Relaxed surfaces of YN2In (P3m1)

Miller indices refer to the conventional cell with roughly a = 3.5 Å, c = 5.7 Å. A slab's termination, or an adsorbate's site, needn't be the most stable one. Unless it was free, the lattice is the bulk crystal's, which may come from another functional.

A (01-11) slab (6 In, 12 N and 6 Y atoms), relaxed in r2SCAN with the first 8 atoms held:
24
Lattice="3.5149 0 0 -1.7574 6.4931 0 0 0 29.7143" pbc="T T F"
In 1.757 6.173 13.027
N 1.757 1.057 13.445
Y 0 3.008 13.558
N 1.757 4.344 13.998
In 1.757 1.107 15.716
N 0 2.484 16.134
Y 1.757 4.435 16.247
N 0 5.771 16.687
In 1.756 3.284 7.677
N 0 4.654 8.158
Y 1.757 6.47 8.319
N 1.758 1.358 8.527
In 0 4.703 10.391
N 1.758 6.117 10.696
Y 1.757 1.541 10.888
N 0 2.856 11.275
In 0 2.573 18.476
N 1.758 3.921 18.762
Y 0 5.861 18.975
N 0 0.726 19.403
In 1.758 4.02 21.215
N 0 5.389 21.348
Y 0 0.725 21.644
N 1.757 2.095 21.94

A (11-20) slab (7 In, 14 N and 7 Y atoms), relaxed in r2SCAN:
28
Lattice="5.7354 0 0 0 6.0879 0 0 0 25.8446" pbc="T T F"
N 1.189 4.32 7.596
In 3.066 3.646 7.747
Y 0.011 0.091 7.771
N 4.291 1.976 7.886
N 1.125 1.07 9.341
Y 0.163 3.14 9.28
N 4.309 5.07 9.355
In 3.197 0.926 9.454
N 1.187 4.093 11.141
Y 0.209 0.043 11.176
N 4.255 2.012 11.195
In 3.258 4.02 11.176
N 1.189 1.041 12.922
In 3.26 1.013 12.922
Y 0.218 3.079 12.922
N 4.293 5.072 12.922
N 4.255 2.012 14.65
Y 0.209 0.043 14.669
In 3.258 4.02 14.669
N 1.187 4.093 14.704
In 3.197 0.926 16.39
N 1.125 1.07 16.503
N 4.309 5.07 16.489
Y 0.163 3.14 16.564
N 4.291 1.976 17.959
Y 0.011 0.091 18.073
In 3.066 3.646 18.098
N 1.189 4.32 18.248

A (01-11) slab (12 In, 24 N and 12 Y atoms), relaxed in r2SCAN with the first 24 atoms held:
48
Lattice="6.7267 0 0 1.8366 6.7855 0 0 0 31.4324" pbc="T T F"
In 6.418 0.084 13.027
In 7.336 3.476 13.027
N 1.48 1.42 13.445
N 2.398 4.813 13.445
Y 3.822 2.607 13.558
Y 4.741 6 13.558
N 4.653 0.561 13.998
N 5.571 3.954 13.998
In 1.528 1.407 15.716
In 2.446 4.8 15.716
N 3.316 2.744 16.134
N 4.235 6.136 16.134
Y 4.741 0.538 16.247
Y 5.659 3.93 16.247
N 6.489 1.885 16.687
N 7.407 5.278 16.687
In 3.364 2.731 18.405
In 4.283 6.124 18.405
N 4.235 0.675 18.823
N 5.153 4.067 18.823
Y 6.577 1.861 18.936
Y 7.495 5.254 18.936
N 1.599 3.209 19.376
N 2.517 6.601 19.376
In 4.668 4.248 8.012
N 5.604 2.305 8.215
N 6.482 5.367 8.217
Y 6.522 0.094 8.282
Y 0.981 3.346 8.301
N 2.763 4.806 8.518
N 1.618 1.3 8.585
In 5.497 2.178 10.396
In 6.396 5.537 10.399
N 6.34 0.093 10.754
Y 1.998 1.266 10.773
N 7.341 3.487 10.798
Y 2.856 4.7 10.872
N 3.708 2.666 11.301
N 4.617 6.007 11.321
In 4.317 0.568 21.074
In 5.241 4.14 21.067
N 7.082 5.373 21.338
N 6.017 2.017 21.477
Y 1.495 3.236 21.578
Y 2.603 6.549 21.652
N 2.574 1.239 22.134
N 3.424 4.406 22.151
In 4.009 2.54 23.312

A (01-12) slab (7 In, 14 N and 7 Y atoms), relaxed in r2SCAN with the first 12 atoms held:
28
Lattice="3.5149 0 0 0 8.364 0 0 0 29.3911" pbc="T T F"
N 0 0.452 11.825
In 1.757 7.377 11.872
Y 0 4.551 13.392
N 1.757 5.957 13.379
N 1.757 2.667 13.912
In 0 1.229 13.959
Y 1.757 6.767 15.479
N 0 8.173 15.466
In 1.757 3.444 16.046
N 0 4.883 15.999
Y 0 0.618 17.566
N 1.757 2.025 17.553
N 0 4.267 7.789
In 1.757 3.172 7.981
N 1.757 1.404 9.162
Y 0 0.049 9.379
In 0 5.225 9.727
N 1.757 6.667 9.802
Y 1.757 2.361 11.305
N 0 3.749 11.28
N 1.757 7.076 18.095
In 0 5.671 18.192
Y 1.757 2.749 19.62
N 0 4.269 19.809
N 0 1.045 19.995
In 1.757 8.068 20.257
Y 0 5.385 21.705
N 1.757 6.57 21.685

A (10-12) slab (14 In, 28 N and 14 Y atoms), relaxed in r2SCAN with the first 22 atoms held:
56
Lattice="7.0297 0 0 0 8.364 0 0 0 29.9111" pbc="T T F"
N 0 1.766 12.405
N 3.515 1.766 12.405
Y 0 7.986 13.088
Y 3.515 7.986 13.088
N 0 5.363 13.263
N 3.515 5.363 13.263
In 0 3.186 13.912
In 3.515 3.186 13.912
N 1.757 7.915 14.492
N 5.272 7.915 14.492
Y 1.757 5.77 15.175
Y 5.272 5.77 15.175
N 1.757 3.148 15.351
N 5.272 3.148 15.351
In 1.757 0.971 15.999
In 5.272 0.971 15.999
N 0 5.699 16.58
N 3.515 5.699 16.58
Y 0 3.554 17.262
Y 3.515 3.554 17.262
N 0 0.932 17.438
N 3.515 0.932 17.438
N 5.28 4.276 5.69
N 5.749 4.142 6.676
In 1.774 1.287 7.667
Y 0.003 3.722 8.983
Y 3.504 3.747 8.985
N 0.084 1.54 9.286
N 3.436 1.565 9.292
In 0.047 7.661 9.607
In 3.473 7.655 9.569
N 5.272 4.014 10.215
N 1.767 4.059 10.228
Y 5.267 1.708 10.948
Y 1.762 1.767 11.035
N 5.273 7.581 11.119
N 1.754 7.609 11.249
In 5.272 5.434 11.787
In 1.759 5.465 11.795
In 0 7.164 18.021
In 3.515 7.176 17.978
N 1.763 3.467 18.657
N 5.267 3.468 18.657
Y 1.73 1.355 19.442
Y 5.3 1.355 19.442
N 1.794 7.141 19.544
N 5.235 7.141 19.544
In 1.647 4.701 20.312
In 5.383 4.701 20.312
N 0 1.118 20.694
N 3.515 1.084 21.019
Y 3.515 7.204 21.008
Y 0 7.39 21.115
N 3.515 4.923 21.49
N 0 5.188 21.489
In 3.515 2.838 22.241

A (10-12) slab (14 In, 28 N and 14 Y atoms), relaxed in r2SCAN with the first 22 atoms held:
56
Lattice="7.0297 0 0 0 8.364 0 0 0 29.9111" pbc="T T F"
N 0 1.766 12.405
N 3.515 1.766 12.405
Y 0 7.986 13.088
Y 3.515 7.986 13.088
N 0 5.363 13.263
N 3.515 5.363 13.263
In 0 3.186 13.912
In 3.515 3.186 13.912
N 1.757 7.915 14.492
N 5.272 7.915 14.492
Y 1.757 5.77 15.175
Y 5.272 5.77 15.175
N 1.757 3.148 15.351
N 5.272 3.148 15.351
In 1.757 0.971 15.999
In 5.272 0.971 15.999
N 0 5.699 16.58
N 3.515 5.699 16.58
Y 0 3.554 17.262
Y 3.515 3.554 17.262
N 0 0.932 17.438
N 3.515 0.932 17.438
N 5.12 3.799 5.727
N 5.666 3.834 6.683
In 1.761 1.291 7.675
Y 3.507 3.744 8.983
Y 7.028 3.728 8.984
N 0.082 1.547 9.294
N 3.432 1.558 9.291
In 0.037 7.652 9.592
In 3.48 7.65 9.577
N 5.269 4.013 10.22
N 1.771 4.058 10.226
Y 5.269 1.705 10.947
Y 1.76 1.763 11.032
N 5.273 7.586 11.137
N 1.757 7.608 11.246
In 5.272 5.437 11.785
In 1.76 5.465 11.792
In 0 7.166 18.015
In 3.515 7.173 17.983
N 1.761 3.468 18.656
N 5.269 3.468 18.656
Y 1.73 1.355 19.439
Y 5.299 1.355 19.439
N 1.796 7.141 19.553
N 5.233 7.141 19.553
In 1.645 4.701 20.308
In 5.384 4.701 20.308
N 0 1.116 20.702
N 3.515 1.104 20.986
Y 3.514 7.21 21.03
Y 0 7.386 21.105
N 3.514 4.907 21.47
N 0 5.185 21.494
In 3.514 2.831 22.249

A (01-11) slab (18 In, 36 N and 18 Y atoms), relaxed in r2SCAN with the first 36 atoms held:
72
Lattice="6.7267 0 0 2.7549 10.1783 0 0 0 31.4324" pbc="T T F"
In 6.418 0.084 13.027
In 7.336 3.476 13.027
In 8.254 6.869 13.027
N 1.48 1.42 13.445
N 2.398 4.813 13.445
N 3.316 8.206 13.445
Y 3.822 2.607 13.558
Y 4.741 6 13.558
Y 5.659 9.392 13.558
N 4.653 0.561 13.998
N 5.571 3.954 13.998
N 6.489 7.347 13.998
In 1.528 1.407 15.716
In 2.446 4.8 15.716
In 3.364 8.193 15.716
N 3.316 2.744 16.134
N 4.235 6.136 16.134
N 5.153 9.529 16.134
Y 4.741 0.538 16.247
Y 5.659 3.93 16.247
Y 6.577 7.323 16.247
N 6.489 1.885 16.687
N 7.407 5.278 16.687
N 8.326 8.671 16.687
In 3.364 2.731 18.405
In 4.283 6.124 18.405
In 5.201 9.516 18.405
N 4.235 0.675 18.823
N 5.153 4.067 18.823
N 6.071 7.46 18.823
Y 6.577 1.861 18.936
Y 7.495 5.254 18.936
Y 8.414 8.647 18.936
N 1.599 3.209 19.376
N 2.517 6.601 19.376
N 3.436 9.994 19.376
In 4.678 4.198 7.995
In 5.553 7.797 8.025
N 5.645 2.351 8.186
N 6.335 5.662 8.163
N 7.388 8.775 8.222
Y 6.567 0.107 8.287
Y 1.036 3.269 8.273
Y 1.847 6.783 8.313
N 3.608 8.152 8.513
N 1.632 1.288 8.631
N 2.791 4.746 8.553
In 5.503 2.19 10.365
In 6.424 5.553 10.414
In 7.308 8.971 10.386
N 6.34 0.096 10.757
Y 1.998 1.257 10.762
N 7.336 3.527 10.776
N 8.237 6.868 10.767
Y 2.879 4.673 10.881
Y 3.764 8.088 10.867
N 3.729 2.651 11.309
N 4.623 6.049 11.303
N 5.523 9.374 11.319
In 4.289 0.914 21.015
In 6.112 7.219 21.041
In 5.273 4.043 21.202
N 6.146 1.982 21.344
N 7.116 5.332 21.372
Y 1.663 3.225 21.63
N 7.704 8.889 21.623
Y 3.281 10.063 21.596
Y 2.616 6.478 21.651
N 3.414 4.516 21.939
N 4.431 8.03 22.15
N 2.488 1.007 22.185
In 5.944 9.313 22.969
